Relaxed structures from a DFT study of Mn substituting for Al at the coincidence interface of RuAl(110) with Ti-terminated TiN(111)

They can include metastable forms and reference structures, such as a clean host or a free molecule. Learned potentials proposed many of the starting structures, and made any amorphous part.

A periodic cell (Al77MnN63Ru78Ti84, net moment 2.2 μB), relaxed in r2SCAN with the first 68 atoms held:
303
Lattice="-2.9827 8.4365 0 -17.8964 -4.2182 0 0.049 0.2962 22.4024" pbc="T T T"
N -12.57 -0.913 18.349
N -15.535 -0.338 18.343
N -14.607 4.693 18.337
N -14.542 -3.151 18.364
N -17.485 -2.55 18.403
N -9.612 -1.518 18.416
N -18.515 0.248 18.357
N -7.617 0.705 18.439
N -10.617 1.309 18.4
N -13.598 1.882 18.378
N -16.556 2.457 18.387
N -19.497 3.048 18.406
N -8.658 3.514 18.415
N -11.647 4.104 18.364
N -3.623 5.074 18.389
N -6.622 5.694 18.447
N -4.571 7.875 18.431
N -4.587 0.071 18.464
N -2.596 2.283 18.455
N -5.631 2.909 18.454
N -9.627 6.313 18.472
Ti -12.896 -2.577 19.523
Ti -15.791 -1.997 19.533
Ti -11.995 2.434 19.497
Ti -0.883 2.808 19.515
Ti -14.958 3.036 19.514
Ti -12.997 5.222 19.54
Ti -4.922 6.165 19.546
Ti -7.98 -0.923 19.558
Ti -10.929 -0.317 19.562
Ti -13.887 0.222 19.587
Ti -2.849 0.608 19.623
Ti -16.855 0.752 19.596
Ti -5.904 1.201 19.615
Ti -8.972 1.828 19.593
Ti -3.946 3.429 19.582
Ti -17.883 3.623 19.553
Ti -7.011 4.033 19.61
Ti -10.038 4.619 19.611
Ti -1.94 5.539 19.564
Ti -7.95 6.827 19.589
Ti -2.895 8.449 19.572
Ru -15.34 4.634 21.64
Ru -18.453 4.808 21.649
Ru -12.335 0.42 21.672
Ru -9.36 0.365 21.673
Ru -15.378 0.53 21.69
Ru -18.414 0.641 21.697
Ru -0.652 0.641 21.748
Ru -12.19 4.625 21.726
Ru -3.452 4.836 21.716
Ru -6.486 0.363 21.788
Ru -9.165 4.659 21.817
Ru -6.302 4.822 21.774
Al -10.859 -1.746 21.929
Al -13.932 -1.593 21.899
Al -17.003 -1.483 21.92
Ru -3.638 0.549 21.852
Al -13.752 2.548 21.922
Al -10.732 2.527 21.921
Al -16.845 2.63 21.941
Al -7.798 2.546 21.99
Al -4.996 2.647 22.024
Al -2.088 2.718 21.974
Al -19.919 2.755 21.967
Al -10.791 6.669 22.092
Al -4.99 6.977 22.1
Al -7.888 6.814 22.215
Al -16.954 -3.953 1.536
Ru -15.445 -1.88 1.529
Ru -12.424 -1.935 1.527
Al -16.936 0.244 1.507
Al -13.909 0.187 1.492
Al -10.908 0.156 1.509
Ru -15.399 2.308 1.541
Al -16.917 4.434 1.489
Al -13.89 4.38 1.504
Al -2.031 4.483 1.547
Ru -9.43 -1.963 1.602
Ru -18.444 -1.842 1.585
Al -7.958 0.174 1.601
Al -2.046 0.268 1.629
Ru -12.385 2.272 1.556
Ru -9.416 2.278 1.6
Ru -6.466 2.312 1.641
Ru -18.426 2.36 1.561
Ru -3.511 2.355 1.631
Al -10.885 4.365 1.598
Al -4.968 4.453 1.624
Ru -3.509 6.599 1.64
Al -5.017 0.219 1.677
Al -7.903 4.406 1.664
Ru -9.441 6.493 1.734
Ru -6.46 6.568 1.741
Al -13.926 -1.905 3.644
Ru -15.423 0.209 3.606
Ru -12.421 0.194 3.615
Ru -18.404 4.435 3.634
Ru -15.415 4.417 3.619
Al -16.91 -1.891 3.664
Al -10.938 -1.915 3.683
Ru -18.419 0.217 3.651
Ru -9.444 0.193 3.674
Ru -6.478 0.202 3.745
Ru -0.508 0.235 3.7
Al -19.896 2.334 3.725
Al -16.919 2.32 3.661
Al -13.918 2.307 3.658
Al -10.925 2.305 3.706
Al -2.01 2.331 3.739
Ru -12.431 4.405 3.664
Ru -9.442 4.413 3.734
Ru -3.489 4.44 3.717
Ru -3.496 0.23 3.759
Al -7.953 2.313 3.761
Al -4.991 2.326 3.765
Ru -6.457 4.435 3.753
Al -10.956 6.522 3.779
Al -7.956 6.539 3.838
Al -4.964 6.552 3.811
Al -16.921 0.193 5.705
Al -13.933 0.205 5.677
Al -10.932 0.222 5.732
Al -16.908 4.419 5.736
Al -13.934 4.432 5.75
Ru -18.397 -1.925 5.828
Ru -15.418 -1.916 5.758
Ru -12.429 -1.895 5.765
Ru -9.461 -1.884 5.837
Al -7.965 0.226 5.829
Al -1.984 0.203 5.839
Ru -18.398 2.294 5.808
Ru -15.431 2.312 5.759
Ru -12.447 2.331 5.777
Ru -9.456 2.341 5.845
Al -19.873 4.41 5.772
Al -10.962 4.44 5.805
Al -1.992 4.405 5.798
Al -4.983 0.213 5.868
Ru -6.467 2.328 5.89
Ru -3.477 2.306 5.892
Al -7.968 4.439 5.855
Al -4.972 4.425 5.854
Ru -6.466 6.543 5.912
Ru -3.468 6.522 5.879
Ru -9.469 6.55 5.896
Al -13.89 -1.911 7.833
Ru -15.433 0.179 7.776
Ru -12.449 0.251 7.776
Al -13.986 2.34 7.848
Al -16.864 -1.962 7.893
Al -10.947 -1.864 7.909
Ru -18.375 0.139 7.877
Ru -0.463 0.155 7.923
Ru -9.472 0.271 7.908
Al -16.91 2.303 7.892
Al -11.003 2.377 7.91
Ru -18.382 4.386 7.883
Ru -15.424 4.436 7.868
Ru -3.46 4.385 7.949
Ru -12.472 4.467 7.911
Ru -6.476 0.243 7.986
Ru -3.454 0.199 7.979
Al -19.845 2.25 7.973
Al -4.967 2.315 8.024
Mn -1.951 2.266 7.971
Al -7.996 2.365 8.004
Ru -6.486 4.44 7.971
Ru -9.504 4.47 7.956
Al -7.987 6.549 8.021
Al -4.962 6.51 8.009
Al -10.978 6.588 8.002
Al -13.95 0.223 9.698
Al -16.847 0.058 9.825
Al -11.047 0.37 9.817
Al -19.749 4.314 9.946
Al -1.925 4.27 9.943
Al -16.84 4.391 9.892
Al -14.035 4.495 9.923
Al -1.852 0.092 9.994
Al -4.929 0.195 10.018
Al -7.994 0.355 9.982
Al -4.996 4.414 9.972
Al -11.108 4.512 9.993
Al -8.088 4.492 9.99
Ru -15.218 -1.95 10.064
Ru -12.369 -1.76 10.123
Ru -15.533 2.217 10.145
Ru -12.673 2.379 10.095
Ru -18.209 -2.045 10.163
Ru -9.492 -1.756 10.241
Ru -18.383 2.195 10.195
Ru -9.649 2.414 10.185
Ru -3.426 6.395 10.21
Ru -6.464 6.513 10.222
Ru -9.504 6.62 10.243
Ru -3.404 2.228 10.255
Ru -6.499 2.412 10.275
Ti -12.951 -2.582 12.299
Ti -16.001 -1.988 12.295
Ti -13.886 0.231 12.323
Ti -11.798 2.437 12.302
Ti -1.039 2.828 12.343
Ti -14.826 3.024 12.305
Ti -17.894 3.63 12.335
Ti -12.865 5.228 12.32
Ti -1.999 5.738 12.341
Ti -4.981 6.305 12.315
Ti -7.949 6.832 12.328
Ti -7.924 -1.065 12.352
Ti -10.873 -0.456 12.355
Ti -3.063 0.617 12.378
Ti -16.911 0.895 12.37
Ti -5.953 1.196 12.393
Ti -8.837 1.833 12.373
Ti -3.951 3.434 12.36
Ti -6.878 4.019 12.4
Ti -9.842 4.621 12.416
Ti -3.06 8.47 12.4
N -12.209 0.743 13.441
N -16.259 -3.662 13.461
N -11.237 -2.085 13.474
N -14.267 -1.45 13.451
N -17.265 -0.817 13.483
N -9.241 0.137 13.497
N -1.369 1.172 13.512
N -15.213 1.363 13.469
N -18.214 1.983 13.524
N -10.189 2.952 13.549
N -13.178 3.541 13.498
N -2.337 4.011 13.505
N -16.207 4.147 13.46
N -5.279 4.599 13.525
N -8.238 5.173 13.536
N -11.219 5.746 13.514
N -6.283 -0.469 13.565
N -4.309 1.771 13.55
N -7.228 2.363 13.576
N -3.322 6.809 13.555
N -6.302 7.392 13.57
Ti -14.586 -3.134 14.644
Ti -17.563 -2.519 14.687
Ti -9.573 -1.545 14.7
Ti -12.573 -0.93 14.673
Ti -15.572 -0.321 14.668
Ti -18.567 0.303 14.7
Ti -7.612 0.677 14.743
Ti -10.567 1.275 14.69
Ti -13.54 1.863 14.656
Ti -2.643 2.297 14.721
Ti -16.533 2.493 14.679
Ti -19.525 3.115 14.706
Ti -11.565 4.093 14.724
Ti -14.567 4.701 14.673
Ti -3.639 5.135 14.713
Ti -6.615 5.711 14.724
Ti -9.576 6.297 14.732
Ti -4.632 7.932 14.746
Ti -4.64 0.085 14.768
Ti -5.605 2.893 14.759
Ti -8.571 3.499 14.765
N -12.905 -2.605 15.907
N -15.883 -2.003 15.922
N -10.921 -0.391 15.934
N -13.901 0.207 15.909
N -16.88 0.808 15.927
N -11.911 2.414 15.933
N -14.893 3.014 15.915
N -17.874 3.626 15.932
N -12.909 5.235 15.935
N -7.933 -0.99 15.979
N -2.971 0.624 15.992
N -5.948 1.225 16.006
N -8.928 1.82 15.978
N -0.977 2.824 15.954
N -3.963 3.432 15.982
N -6.942 4.043 15.999
N -9.925 4.642 15.98
N -1.97 5.638 15.957
N -4.956 6.249 15.986
N -7.934 6.849 16.005
N -2.964 8.452 15.959
Ti -14.213 -1.465 17.144
Ti -13.265 3.557 17.149
Ti -11.24 -2.057 17.171
Ti -17.206 -0.875 17.168
Ti -6.282 -0.45 17.24
Ti -9.28 0.164 17.214
Ti -12.26 0.759 17.183
Ti -1.291 1.14 17.228
Ti -15.221 1.345 17.189
Ti -18.197 1.922 17.198
Ti -7.27 2.356 17.24
Ti -10.272 2.962 17.19
Ti -2.313 3.941 17.207
Ti -16.231 4.163 17.155
Ti -5.303 4.565 17.237
Ti -19.194 4.759 17.193
Ti -11.268 5.78 17.223
Ti -3.269 6.755 17.213
Ti -6.265 7.377 17.246
Ti -4.267 1.754 17.271
Ti -8.296 5.193 17.258

A periodic cell (Al77MnN63Ru78Ti84, net moment 2.6 μB), relaxed in r2SCAN with the first 68 atoms held:
303
Lattice="-2.9827 8.4365 0 -17.8964 -4.2182 0 0.049 0.2962 22.4024" pbc="T T T"
N -12.57 -0.913 18.349
N -15.535 -0.338 18.343
N -14.607 4.693 18.337
N -14.542 -3.151 18.364
N -17.485 -2.55 18.403
N -9.612 -1.518 18.416
N -18.515 0.248 18.357
N -7.617 0.705 18.439
N -10.617 1.309 18.4
N -13.598 1.882 18.378
N -16.556 2.457 18.387
N -19.497 3.048 18.406
N -8.658 3.514 18.415
N -11.647 4.104 18.364
N -3.623 5.074 18.389
N -6.622 5.694 18.447
N -4.571 7.875 18.431
N -4.587 0.071 18.464
N -2.596 2.283 18.455
N -5.631 2.909 18.454
N -9.627 6.313 18.472
Ti -12.896 -2.577 19.523
Ti -15.791 -1.997 19.533
Ti -11.995 2.434 19.497
Ti -0.883 2.808 19.515
Ti -14.958 3.036 19.514
Ti -12.997 5.222 19.54
Ti -4.922 6.165 19.546
Ti -7.98 -0.923 19.558
Ti -10.929 -0.317 19.562
Ti -13.887 0.222 19.587
Ti -2.849 0.608 19.623
Ti -16.855 0.752 19.596
Ti -5.904 1.201 19.615
Ti -8.972 1.828 19.593
Ti -3.946 3.429 19.582
Ti -17.883 3.623 19.553
Ti -7.011 4.033 19.61
Ti -10.038 4.619 19.611
Ti -1.94 5.539 19.564
Ti -7.95 6.827 19.589
Ti -2.895 8.449 19.572
Ru -15.34 4.634 21.64
Ru -18.453 4.808 21.649
Ru -12.335 0.42 21.672
Ru -9.36 0.365 21.673
Ru -15.378 0.53 21.69
Ru -18.414 0.641 21.697
Ru -0.652 0.641 21.748
Ru -12.19 4.625 21.726
Ru -3.452 4.836 21.716
Ru -6.486 0.363 21.788
Ru -9.165 4.659 21.817
Ru -6.302 4.822 21.774
Al -10.859 -1.746 21.929
Al -13.932 -1.593 21.899
Al -17.003 -1.483 21.92
Ru -3.638 0.549 21.852
Al -13.752 2.548 21.922
Al -10.732 2.527 21.921
Al -16.845 2.63 21.941
Al -7.798 2.546 21.99
Al -4.996 2.647 22.024
Al -2.088 2.718 21.974
Al -19.919 2.755 21.967
Al -10.791 6.669 22.092
Al -4.99 6.977 22.1
Al -7.888 6.814 22.215
Al -16.953 -3.951 1.534
Ru -15.446 -1.879 1.533
Ru -12.423 -1.935 1.526
Al -16.935 0.246 1.506
Al -13.907 0.188 1.492
Al -10.906 0.157 1.51
Ru -15.398 2.308 1.54
Al -16.918 4.435 1.486
Al -13.889 4.38 1.502
Al -2.032 4.484 1.543
Ru -9.429 -1.962 1.603
Ru -18.444 -1.841 1.587
Al -7.957 0.175 1.603
Al -2.045 0.269 1.624
Ru -12.383 2.272 1.555
Ru -9.414 2.279 1.6
Ru -6.463 2.312 1.646
Ru -18.426 2.362 1.56
Ru -3.511 2.355 1.633
Al -10.884 4.366 1.598
Al -4.966 4.453 1.621
Ru -3.508 6.601 1.639
Al -5.017 0.219 1.679
Al -7.902 4.405 1.663
Ru -9.441 6.494 1.735
Ru -6.46 6.567 1.74
Al -13.922 -1.903 3.645
Ru -18.419 0.224 3.644
Ru -15.422 0.208 3.605
Ru -12.417 0.198 3.615
Ru -18.402 4.439 3.633
Ru -15.414 4.419 3.615
Al -16.919 -1.891 3.678
Al -10.935 -1.912 3.686
Ru -9.441 0.195 3.678
Ru -6.476 0.203 3.75
Ru -0.508 0.231 3.694
Al -19.892 2.336 3.723
Al -16.916 2.322 3.659
Al -13.917 2.307 3.657
Al -10.923 2.307 3.709
Al -2.009 2.331 3.742
Ru -12.429 4.406 3.662
Ru -9.44 4.414 3.732
Ru -3.487 4.446 3.71
Ru -3.493 0.224 3.755
Al -7.952 2.314 3.765
Al -4.98 2.326 3.78
Ru -6.453 4.434 3.75
Al -10.953 6.525 3.783
Al -7.957 6.539 3.839
Al -4.964 6.552 3.81
Al -16.92 0.195 5.702
Al -13.927 0.21 5.673
Al -10.927 0.222 5.735
Al -16.901 4.421 5.735
Al -13.938 4.433 5.739
Ru -18.391 -1.921 5.82
Ru -15.407 -1.915 5.759
Ru -12.425 -1.893 5.766
Ru -9.456 -1.889 5.846
Al -7.966 0.228 5.834
Al -1.981 0.202 5.836
Ru -18.396 2.301 5.804
Ru -15.429 2.313 5.76
Ru -12.444 2.338 5.78
Al -19.873 4.415 5.773
Al -10.959 4.439 5.8
Al -7.962 4.44 5.848
Al -1.99 4.411 5.792
Al -4.979 0.213 5.87
Ru -9.455 2.348 5.855
Ru -6.47 2.328 5.897
Ru -3.481 2.309 5.881
Al -4.97 4.425 5.855
Ru -9.465 6.545 5.906
Ru -6.462 6.54 5.909
Ru -3.465 6.523 5.869
Al -13.884 -1.915 7.835
Ru -15.424 0.177 7.771
Ru -12.449 0.25 7.776
Al -13.98 2.339 7.845
Al -16.855 -1.961 7.89
Al -10.945 -1.861 7.907
Ru -18.373 0.147 7.875
Ru -0.457 0.15 7.927
Ru -9.474 0.273 7.919
Al -16.912 2.294 7.892
Al -11.006 2.377 7.914
Ru -18.368 4.389 7.881
Ru -15.408 4.434 7.87
Ru -12.456 4.472 7.914
Ru -6.472 0.248 7.992
Ru -3.453 0.191 7.98
Al -19.85 2.262 7.97
Al -4.967 2.317 8.026
Al -1.947 2.263 7.979
Al -7.995 2.367 8.007
Ru -6.498 4.442 7.974
Ru -3.459 4.387 7.953
Ru -9.525 4.475 7.975
Al -4.95 6.501 8.007
Al -10.975 6.597 8.011
Al -7.978 6.561 8.023
Al -13.949 0.216 9.697
Al -16.84 0.062 9.818
Al -11.063 0.379 9.822
Al -19.745 4.322 9.942
Al -1.911 4.293 9.947
Al -16.829 4.392 9.892
Al -14.014 4.507 9.929
Al -1.85 0.091 9.997
Al -4.909 0.212 10.021
Al -7.985 0.363 9.986
Al -4.993 4.419 9.97
Al -8.102 4.501 10.003
Ru -15.212 -1.952 10.063
Ru -12.361 -1.762 10.124
Ru -15.519 2.217 10.141
Ru -12.662 2.393 10.082
Mn -11.106 4.529 10.054
Ru -18.201 -2.035 10.167
Ru -9.487 -1.736 10.22
Ru -18.375 2.206 10.196
Ru -9.656 2.413 10.173
Ru -3.42 6.402 10.218
Ru -6.461 6.515 10.224
Ru -9.513 6.635 10.239
Ru -3.38 2.246 10.264
Ru -6.499 2.42 10.277
Ti -12.952 -2.581 12.301
Ti -16.006 -1.99 12.292
Ti -7.924 -1.07 12.342
Ti -13.885 0.231 12.321
Ti -11.797 2.435 12.293
Ti -1.044 2.826 12.342
Ti -14.826 3.025 12.302
Ti -17.894 3.629 12.332
Ti -12.859 5.224 12.324
Ti -2.001 5.736 12.349
Ti -4.983 6.304 12.319
Ti -7.95 6.831 12.326
Ti -10.874 -0.458 12.356
Ti -3.063 0.615 12.382
Ti -16.916 0.893 12.367
Ti -5.958 1.195 12.39
Ti -8.84 1.833 12.368
Ti -3.953 3.431 12.361
Ti -6.882 4.02 12.402
Ti -9.851 4.62 12.409
Ti -3.06 8.466 12.4
N -14.269 -1.45 13.45
N -12.21 0.742 13.44
N -16.26 -3.662 13.461
N -11.237 -2.086 13.473
N -17.266 -0.817 13.483
N -9.242 0.137 13.495
N -1.37 1.17 13.512
N -15.214 1.363 13.466
N -4.312 1.769 13.549
N -18.215 1.982 13.525
N -10.192 2.953 13.545
N -13.175 3.543 13.493
N -2.339 4.009 13.507
N -16.207 4.148 13.458
N -5.282 4.598 13.526
N -8.239 5.174 13.536
N -11.221 5.743 13.514
N -6.285 -0.471 13.564
N -7.231 2.362 13.575
N -3.323 6.808 13.558
N -6.303 7.392 13.571
Ti -14.588 -3.134 14.643
Ti -17.564 -2.519 14.687
Ti -9.573 -1.543 14.702
Ti -12.572 -0.93 14.671
Ti -15.572 -0.32 14.667
Ti -18.568 0.302 14.701
Ti -7.615 0.677 14.739
Ti -10.571 1.276 14.69
Ti -13.54 1.864 14.654
Ti -2.644 2.297 14.721
Ti -16.533 2.493 14.676
Ti -19.525 3.116 14.707
Ti -11.564 4.093 14.727
Ti -14.567 4.701 14.672
Ti -3.639 5.133 14.717
Ti -6.616 5.711 14.726
Ti -9.577 6.296 14.732
Ti -4.632 7.932 14.748
Ti -4.641 0.085 14.769
Ti -5.607 2.893 14.758
Ti -8.571 3.498 14.764
N -12.906 -2.605 15.907
N -15.883 -2.003 15.922
N -10.921 -0.392 15.934
N -13.902 0.207 15.908
N -16.88 0.807 15.927
N -11.912 2.413 15.933
N -14.894 3.014 15.914
N -17.874 3.626 15.931
N -12.91 5.236 15.936
N -7.933 -0.99 15.978
N -2.972 0.624 15.993
N -5.949 1.225 16.006
N -8.928 1.82 15.976
N -0.977 2.823 15.954
N -3.964 3.431 15.982
N -6.944 4.042 15.998
N -9.924 4.642 15.98
N -1.97 5.637 15.957
N -4.958 6.249 15.987
N -7.935 6.849 16.005
N -2.964 8.452 15.96
Ti -14.214 -1.466 17.144
Ti -13.266 3.557 17.148
Ti -11.241 -2.058 17.171
Ti -17.205 -0.875 17.168
Ti -6.282 -0.45 17.239
Ti -9.28 0.164 17.212
Ti -12.26 0.759 17.181
Ti -1.291 1.14 17.228
Ti -15.222 1.345 17.189
Ti -18.197 1.922 17.197
Ti -7.27 2.356 17.24
Ti -10.272 2.962 17.189
Ti -2.312 3.941 17.207
Ti -16.231 4.162 17.155
Ti -5.304 4.564 17.237
Ti -19.194 4.759 17.193
Ti -11.269 5.78 17.224
Ti -3.27 6.755 17.213
Ti -6.265 7.378 17.247
Ti -4.267 1.754 17.271
Ti -8.296 5.193 17.258

A periodic cell (Al77MnN63Ru78Ti84, net moment 2.4 μB), relaxed in r2SCAN with the first 68 atoms held:
303
Lattice="-2.9827 8.4365 0 -17.8964 -4.2182 0 0.049 0.2962 22.4024" pbc="T T T"
N -12.57 -0.913 18.349
N -15.535 -0.338 18.343
N -14.607 4.693 18.337
N -14.542 -3.151 18.364
N -17.485 -2.55 18.403
N -9.612 -1.518 18.416
N -18.515 0.248 18.357
N -7.617 0.705 18.439
N -10.617 1.309 18.4
N -13.598 1.882 18.378
N -16.556 2.457 18.387
N -19.497 3.048 18.406
N -8.658 3.514 18.415
N -11.647 4.104 18.364
N -3.623 5.074 18.389
N -6.622 5.694 18.447
N -4.571 7.875 18.431
N -4.587 0.071 18.464
N -2.596 2.283 18.455
N -5.631 2.909 18.454
N -9.627 6.313 18.472
Ti -12.896 -2.577 19.523
Ti -15.791 -1.997 19.533
Ti -11.995 2.434 19.497
Ti -0.883 2.808 19.515
Ti -14.958 3.036 19.514
Ti -12.997 5.222 19.54
Ti -4.922 6.165 19.546
Ti -7.98 -0.923 19.558
Ti -10.929 -0.317 19.562
Ti -13.887 0.222 19.587
Ti -2.849 0.608 19.623
Ti -16.855 0.752 19.596
Ti -5.904 1.201 19.615
Ti -8.972 1.828 19.593
Ti -3.946 3.429 19.582
Ti -17.883 3.623 19.553
Ti -7.011 4.033 19.61
Ti -10.038 4.619 19.611
Ti -1.94 5.539 19.564
Ti -7.95 6.827 19.589
Ti -2.895 8.449 19.572
Ru -15.34 4.634 21.64
Ru -18.453 4.808 21.649
Ru -12.335 0.42 21.672
Ru -9.36 0.365 21.673
Ru -15.378 0.53 21.69
Ru -18.414 0.641 21.697
Ru -0.652 0.641 21.748
Ru -12.19 4.625 21.726
Ru -3.452 4.836 21.716
Ru -6.486 0.363 21.788
Ru -9.165 4.659 21.817
Ru -6.302 4.822 21.774
Al -10.859 -1.746 21.929
Al -13.932 -1.593 21.899
Al -17.003 -1.483 21.92
Ru -3.638 0.549 21.852
Al -13.752 2.548 21.922
Al -10.732 2.527 21.921
Al -16.845 2.63 21.941
Al -7.798 2.546 21.99
Al -4.996 2.647 22.024
Al -2.088 2.718 21.974
Al -19.919 2.755 21.967
Al -10.791 6.669 22.092
Al -4.99 6.977 22.1
Al -7.888 6.814 22.215
Al -16.955 -3.953 1.539
Ru -15.448 -1.881 1.531
Ru -12.422 -1.936 1.522
Al -16.935 0.245 1.51
Al -13.91 0.186 1.492
Al -10.908 0.156 1.509
Ru -15.399 2.306 1.542
Al -16.917 4.434 1.49
Al -13.889 4.379 1.504
Al -2.032 4.484 1.546
Ru -9.429 -1.962 1.602
Ru -18.444 -1.841 1.585
Al -7.958 0.174 1.601
Al -2.046 0.269 1.624
Ru -12.385 2.272 1.555
Ru -9.415 2.278 1.599
Ru -6.464 2.311 1.645
Ru -18.426 2.361 1.562
Ru -3.514 2.355 1.628
Al -10.886 4.365 1.599
Al -4.967 4.453 1.623
Ru -3.508 6.601 1.639
Al -5.018 0.218 1.676
Al -7.903 4.405 1.663
Ru -9.442 6.493 1.735
Ru -6.461 6.565 1.74
Al -13.914 -1.905 3.63
Ru -15.423 0.201 3.611
Ru -12.42 0.195 3.613
Ru -18.402 4.442 3.639
Ru -15.413 4.415 3.619
Al -16.921 -1.892 3.675
Al -10.939 -1.916 3.682
Ru -18.422 0.218 3.652
Ru -9.444 0.193 3.674
Ru -6.478 0.203 3.747
Ru -0.513 0.236 3.699
Al -19.892 2.336 3.724
Al -16.919 2.32 3.662
Al -13.92 2.304 3.659
Al -10.926 2.305 3.705
Al -2.021 2.331 3.726
Ru -12.431 4.404 3.665
Ru -9.443 4.412 3.733
Ru -3.489 4.447 3.711
Ru -3.496 0.221 3.752
Al -7.954 2.312 3.761
Al -4.98 2.325 3.778
Ru -6.457 4.431 3.753
Al -10.957 6.522 3.78
Al -7.958 6.536 3.837
Al -4.964 6.551 3.81
Al -16.922 0.19 5.71
Al -13.931 0.204 5.675
Al -10.935 0.219 5.732
Al -16.901 4.414 5.73
Ru -18.388 -1.925 5.831
Ru -15.416 -1.919 5.766
Ru -12.434 -1.897 5.762
Ru -9.464 -1.886 5.837
Al -7.968 0.223 5.828
Al -1.987 0.198 5.835
Ru -18.4 2.3 5.815
Ru -15.429 2.305 5.766
Ru -12.446 2.331 5.776
Ru -9.459 2.339 5.845
Al -19.878 4.415 5.775
Al -13.936 4.431 5.752
Al -10.963 4.439 5.805
Al -1.994 4.41 5.792
Al -4.979 0.214 5.868
Ru -6.473 2.327 5.892
Ru -3.477 2.306 5.876
Al -7.971 4.438 5.853
Al -4.969 4.422 5.854
Ru -6.466 6.536 5.905
Ru -3.469 6.525 5.872
Ru -9.468 6.551 5.898
Al -13.892 -1.912 7.834
Ru -15.429 0.167 7.776
Ru -12.454 0.253 7.776
Mn -16.859 -1.961 7.886
Al -10.951 -1.867 7.907
Ru -18.378 0.142 7.872
Ru -0.454 0.157 7.924
Ru -9.479 0.27 7.906
Al -16.91 2.275 7.896
Al -13.978 2.349 7.851
Al -11.005 2.379 7.911
Ru -18.374 4.395 7.871
Ru -15.431 4.428 7.869
Ru -12.473 4.468 7.912
Ru -6.479 0.243 7.985
Ru -3.454 0.184 7.979
Al -19.861 2.268 7.973
Al -4.969 2.308 8.022
Al -1.95 2.259 7.979
Al -8.001 2.362 8.005
Ru -6.492 4.432 7.97
Ru -3.458 4.383 7.953
Ru -9.504 4.472 7.955
Al -4.96 6.488 8.005
Al -10.98 6.59 8.002
Al -7.979 6.556 8.02
Al -13.951 0.221 9.702
Al -16.857 0.031 9.824
Al -11.052 0.366 9.816
Al -19.743 4.32 9.937
Al -1.919 4.282 9.95
Al -16.837 4.381 9.894
Al -14.037 4.493 9.922
Al -1.858 0.075 9.994
Al -4.923 0.199 10.015
Al -8 0.351 9.981
Al -4.997 4.409 9.971
Al -11.107 4.513 9.994
Al -8.091 4.49 9.992
Ru -15.218 -1.962 10.055
Ru -12.378 -1.766 10.12
Ru -15.538 2.204 10.146
Ru -12.674 2.379 10.098
Ru -18.231 -2.065 10.165
Ru -9.497 -1.757 10.24
Ru -18.385 2.195 10.192
Ru -9.654 2.411 10.184
Ru -3.426 6.394 10.213
Ru -6.463 6.508 10.224
Ru -9.504 6.622 10.242
Ru -3.389 2.237 10.267
Ru -6.504 2.407 10.273
Ti -12.946 -2.582 12.301
Ti -16.002 -1.985 12.295
Ti -13.884 0.233 12.325
Ti -11.797 2.438 12.304
Ti -1.038 2.835 12.348
Ti -14.825 3.023 12.304
Ti -17.893 3.631 12.333
Ti -12.864 5.227 12.319
Ti -1.998 5.74 12.345
Ti -4.981 6.304 12.318
Ti -7.948 6.833 12.328
Ti -7.922 -1.065 12.351
Ti -10.87 -0.455 12.354
Ti -3.058 0.618 12.379
Ti -16.911 0.899 12.369
Ti -5.953 1.198 12.392
Ti -8.837 1.835 12.372
Ti -3.951 3.433 12.36
Ti -6.878 4.02 12.401
Ti -9.841 4.622 12.416
Ti -3.061 8.472 12.395
N -14.267 -1.449 13.448
N -12.208 0.743 13.442
N -16.259 -3.66 13.458
N -11.236 -2.084 13.473
N -17.263 -0.813 13.483
N -9.24 0.138 13.496
N -1.368 1.174 13.513
N -15.212 1.364 13.47
N -4.308 1.771 13.55
N -18.213 1.985 13.525
N -10.188 2.952 13.549
N -13.178 3.541 13.498
N -2.338 4.012 13.507
N -16.207 4.149 13.459
N -5.28 4.599 13.526
N -8.237 5.174 13.536
N -11.218 5.747 13.513
N -6.283 -0.468 13.564
N -7.228 2.363 13.576
N -3.322 6.81 13.555
N -6.301 7.394 13.571
Ti -14.586 -3.133 14.644
Ti -17.562 -2.518 14.686
Ti -9.573 -1.544 14.699
Ti -12.573 -0.93 14.672
Ti -15.571 -0.319 14.668
Ti -18.566 0.305 14.701
Ti -7.612 0.677 14.742
Ti -10.567 1.276 14.69
Ti -13.54 1.863 14.657
Ti -2.643 2.299 14.723
Ti -16.533 2.495 14.678
Ti -19.525 3.118 14.706
Ti -11.564 4.094 14.724
Ti -14.565 4.701 14.672
Ti -3.638 5.135 14.714
Ti -6.615 5.711 14.725
Ti -9.575 6.297 14.731
Ti -4.631 7.932 14.747
Ti -4.64 0.085 14.769
Ti -5.605 2.894 14.759
Ti -8.57 3.499 14.765
N -12.905 -2.605 15.907
N -15.882 -2.003 15.922
N -10.92 -0.39 15.933
N -13.901 0.207 15.909
N -16.88 0.808 15.927
N -11.911 2.414 15.933
N -14.893 3.015 15.915
N -17.874 3.626 15.931
N -12.908 5.236 15.935
N -7.933 -0.99 15.979
N -2.97 0.625 15.992
N -5.948 1.225 16.007
N -8.927 1.821 15.977
N -0.976 2.824 15.954
N -3.963 3.432 15.982
N -6.942 4.043 15.999
N -9.925 4.642 15.98
N -1.97 5.639 15.956
N -4.956 6.25 15.987
N -7.934 6.85 16.005
N -2.964 8.453 15.959
Ti -14.213 -1.465 17.144
Ti -13.265 3.558 17.149
Ti -11.24 -2.057 17.17
Ti -17.205 -0.875 17.168
Ti -6.281 -0.45 17.24
Ti -9.28 0.164 17.214
Ti -12.26 0.759 17.182
Ti -1.29 1.141 17.227
Ti -15.221 1.345 17.189
Ti -18.197 1.922 17.198
Ti -7.27 2.356 17.24
Ti -10.272 2.962 17.19
Ti -2.312 3.942 17.207
Ti -16.23 4.163 17.155
Ti -5.303 4.565 17.236
Ti -19.194 4.759 17.193
Ti -11.268 5.781 17.223
Ti -3.269 6.755 17.213
Ti -6.265 7.378 17.246
Ti -4.267 1.754 17.271
Ti -8.296 5.193 17.258
